Relaxed crystal structures

NaC2O2 (P21/c), relaxed in r2SCAN:
{"group": "P2_1/c", "cell": {"a": 3.476, "b": 6.79, "c": 10.266, "beta": 91.38}, "sites": [["Na", "4e", 0.2098, 0.0614, 0.3492], ["C", "4e", 0.3884, 0.6418, 0.4999], ["C", "4e", 0.4009, 0.0193, 0.9047], ["O", "4e", 0.2595, 0.6865, 0.0048], ["O", "4e", 0.2846, 0.0507, 0.79]]}

Si2CNF (P3m1), relaxed in r2SCAN:
{"group": "P3m1", "cell": {"a": 2.977, "c": 7.391}, "sites": [["N", "1b", "1/3", "2/3", 0], ["Si", "1a", 0, 0, 0.0614], ["C", "1a", 0, 0, 0.3186], ["Si", "1c", "2/3", "1/3", 0.4026], ["F", "1c", "2/3", "1/3", 0.6184]]}
